Relaxed crystal structures

BaCeSb2 (R-3m), relaxed in r2SCAN+rVV10:
{"group": "R-3m", "cell": {"a": 4.656, "c": 23.473}, "sites": [["Ba", "3a", 0, 0, 0], ["Ce", "3b", 0, 0, 0.5], ["Sb", "6c", 0, 0, 0.2367]]}

BaCeAs2 (Fd-3m), relaxed in r2SCAN+rVV10:
{"group": "Fd-3m", "origin": 2, "cell": {"a": 12.525}, "sites": [["Ba", "16d", 0.5, 0.5, 0.5], ["Ce", "16c", 0, 0, 0], ["As", "32e", 0.2352, 0.2352, 0.2352]]}

BaCeAsP (F-43m), relaxed in r2SCAN+rVV10:
{"group": "F-43m", "cell": {"a": 12.386}, "sites": [["Ba", "16e", 0.3734, 0.3734, 0.3734], ["Ce", "16e", 0.8775, 0.8775, 0.8775], ["P", "16e", 0.1091, 0.1091, 0.1091], ["As", "16e", 0.6395, 0.6395, 0.6395]]}

BaCeP2 (Fd-3m), relaxed in r2SCAN+rVV10:
{"group": "Fd-3m", "origin": 2, "cell": {"a": 12.248}, "sites": [["Ba", "16d", 0.5, 0.5, 0.5], ["Ce", "16c", 0, 0, 0], ["P", "32e", 0.2344, 0.2344, 0.2344]]}

Ba2CeThAs4 (Imma), relaxed in r2SCAN+rVV10:
{"group": "Imma", "cell": {"a": 8.887, "b": 8.917, "c": 12.59}, "sites": [["Ba", "4a", 0, 0, 0], ["Ba", "4c", 0.25, 0.25, 0.25], ["Ce", "4b", 0, 0, 0.5], ["Th", "4d", 0.25, 0.25, 0.75], ["As", "8h", 0, 0.9756, 0.2643], ["As", "8i", 0.2793, 0.25, 0.9875]]}

RaBaCe2As4 (Imma), relaxed in r2SCAN+rVV10:
{"group": "Imma", "cell": {"a": 8.901, "b": 8.945, "c": 12.618}, "sites": [["Ba", "4a", 0, 0, 0], ["Ra", "4c", 0.25, 0.25, 0.25], ["Ce", "4b", 0, 0, 0.5], ["Ce", "4d", 0.25, 0.25, 0.75], ["As", "8h", 0, 0.9657, 0.2656], ["As", "8i", 0.2803, 0.25, 0.9833]]}

Ba3CaCe4As8 (R-3m), relaxed in r2SCAN+rVV10:
{"group": "R-3m", "cell": {"a": 8.728, "c": 21.62}, "sites": [["Ca", "3a", 0, 0, 0], ["Ba", "9d", 0.5, 0, 0.5], ["Ce", "3b", 0, 0, 0.5], ["Ce", "9e", 0.5, 0, 0], ["As", "6c", 0, 0, 0.2648], ["As", "18h", 0.1816, 0.8184, 0.0773]]}

Ba3CaCe3ThAs8 (R-3m), relaxed in r2SCAN+rVV10:
{"group": "R-3m", "cell": {"a": 8.752, "c": 21.622}, "sites": [["Ca", "3a", 0, 0, 0], ["Ba", "9d", 0.5, 0, 0.5], ["Th", "3b", 0, 0, 0.5], ["Ce", "9e", 0.5, 0, 0], ["As", "6c", 0, 0, 0.2649], ["As", "18h", 0.1801, 0.8199, 0.0767]]}

Ba2CeCd2As4 (R-3m), relaxed in r2SCAN:
{"group": "R-3m", "cell": {"a": 4.482, "c": 45.33}, "sites": [["Ce", "3a", 0, 0, 0], ["Ba", "6c", 0, 0, 0.4139], ["Cd", "6c", 0, 0, 0.1887], ["As", "6c", 0, 0, 0.1261], ["As", "6c", 0, 0, 0.3004]]}

KBa3Ce3PaAs8 (R-3m), relaxed in r2SCAN:
{"group": "R-3m", "cell": {"a": 8.904, "c": 21.499}, "sites": [["K", "3a", 0, 0, 0], ["Ba", "9d", 0.5, 0, 0.5], ["Pa", "3b", 0, 0, 0.5], ["Ce", "9e", 0.5, 0, 0], ["As", "6c", 0, 0, 0.2648], ["As", "18h", 0.1907, 0.8093, 0.0808]]}

BaCeAs2 (Fd-3m), relaxed in r2SCAN:
{"group": "Fd-3m", "origin": 2, "cell": {"a": 12.585}, "sites": [["Ba", "16d", 0.5, 0.5, 0.5], ["Ce", "16c", 0, 0, 0], ["As", "32e", 0.2351, 0.2351, 0.2351]]}

Ba3CaCe4P8 (R-3m), relaxed in r2SCAN:
{"group": "R-3m", "cell": {"a": 8.564, "c": 21.231}, "sites": [["Ca", "3a", 0, 0, 0], ["Ba", "9d", 0.5, 0, 0.5], ["Ce", "3b", 0, 0, 0.5], ["Ce", "9e", 0.5, 0, 0], ["P", "6c", 0, 0, 0.266], ["P", "18h", 0.1828, 0.8172, 0.077]]}

RaBa3Ce4As8 (R-3m), relaxed in r2SCAN+rVV10:
{"group": "R-3m", "cell": {"a": 8.901, "c": 21.722}, "sites": [["Ra", "3a", 0, 0, 0], ["Ba", "9d", 0.5, 0, 0.5], ["Ce", "3b", 0, 0, 0.5], ["Ce", "9e", 0.5, 0, 0], ["As", "6c", 0, 0, 0.2647], ["As", "18h", 0.188, 0.812, 0.0788]]}

RaBa2SrCe4As8 (C2/m), relaxed in r2SCAN:
{"group": "C2/m", "cell": {"a": 15.32, "b": 8.87, "c": 8.894, "beta": 124.95}, "sites": [["Ra", "2a", 0, 0, 0], ["Sr", "2c", 0, 0, 0.5], ["Ba", "4e", 0.25, 0.25, 0], ["Ce", "2b", 0, 0.5, 0], ["Ce", "2d", 0, 0.5, 0.5], ["Ce", "4f", 0.25, 0.25, 0.5], ["As", "8j", 0.0146, 0.7214, 0.2685], ["As", "4i", 0.7329, 0, 0.7019], ["As", "4i", 0.7381, 0, 0.2664]]}

RaBa2SrCe3ThAs8 (C2/m), relaxed in r2SCAN+rVV10:
{"group": "C2/m", "cell": {"a": 15.287, "b": 8.857, "c": 8.86, "beta": 125.01}, "sites": [["Ra", "2a", 0, 0, 0], ["Sr", "2c", 0, 0, 0.5], ["Ba", "4e", 0.25, 0.25, 0], ["Th", "2b", 0, 0.5, 0], ["Ce", "2d", 0, 0.5, 0.5], ["Ce", "4f", 0.25, 0.25, 0.5], ["As", "8j", 0.0141, 0.7243, 0.27], ["As", "4i", 0.733, 0, 0.7021], ["As", "4i", 0.7405, 0, 0.2679]]}
